Relaxed point defects in Cs4MgBr6 (R-3c)

Each is one defect in a periodic cell, named by the atoms that it adds and removes. Nearby atoms may have rearranged, and its site needn't be the most stable one. Unless it was free, the lattice is the bulk crystal's, which may come from another functional.

One Mg vacancy (Br36Cs24Mg5, net moment 2 μB), relaxed in r2SCAN+rVV10:
65
Lattice="-6.6305 -11.4844 0 -6.6305 11.4844 0 0 -22.9688 -17.0658" pbc="T T T"
Br -7.946 -28.576 -15.785
Br -4.432 -27.047 -15.785
Br -7.514 -24.768 -15.785
Cs -4.116 -23.298 -15.62
Cs -11.489 -19.24 -15.62
Cs -6.631 -19.141 -15.592
Cs -4.287 -14.884 -15.62
Br -10.678 -22.736 -15.29
Br -1.493 -20.848 -15.29
Br -7.721 -13.838 -15.29
Mg -6.631 -26.797 -14.173
Br -5.303 -20.924 -12.892
Br -8.839 -19.398 -12.892
Br -5.749 -17.099 -12.892
Cs -6.631 -11.484 -12.907
Br -5.283 -24.998 -12.658
Cs -8.325 -22.977 -12.669
Cs -2.461 -18.69 -12.669
Br -12.377 -17.379 -12.658
Cs -9.106 -15.755 -12.669
Br -2.231 -15.045 -12.658
Mg -6.631 -19.141 -11.327
Br -7.935 -13.278 -10.123
Br -4.425 -11.717 -10.123
Br -7.532 -9.458 -10.123
Cs -6.631 -3.828 -9.992
Cs -4.856 -15.293 -9.942
Cs -10.817 -11.117 -9.942
Cs -4.219 -8.043 -9.942
Br -7.522 -21.178 -9.732
Br -4.42 -18.894 -9.732
Br -7.949 -17.35 -9.732
Mg -6.631 -11.484 -8.533
Br -5.312 -5.619 -7.334
Br -8.841 -4.075 -7.334
Br -5.739 -1.79 -7.334
Cs -6.631 -19.141 -7.074
Cs -9.042 -14.926 -7.124
Cs -2.445 -11.852 -7.124
Cs -8.405 -7.676 -7.124
Br -5.729 -13.51 -6.943
Br -8.836 -11.252 -6.943
Br -5.326 -9.691 -6.943
Mg -6.631 -3.828 -5.739
Br -11.03 -7.923 -4.407
Cs -4.155 -7.214 -4.396
Br -0.884 -5.59 -4.407
Cs -10.8 -4.279 -4.396
Cs -4.936 0.008 -4.396
Br -7.978 2.029 -4.407
Cs -6.631 -11.484 -4.159
Br -7.512 -5.87 -4.174
Br -4.422 -3.57 -4.174
Br -7.958 -2.044 -4.174
Mg -6.631 3.828 -2.893
Br -5.54 -9.131 -1.775
Br -11.768 -2.121 -1.775
Br -2.583 -0.233 -1.775
Cs -6.631 -3.828 -1.474
Cs -8.974 -8.085 -1.445
Cs -1.772 -3.729 -1.445
Cs -9.145 0.33 -1.445
Br -5.747 1.799 -1.281
Br -8.829 4.078 -1.281
Br -5.315 5.608 -1.281
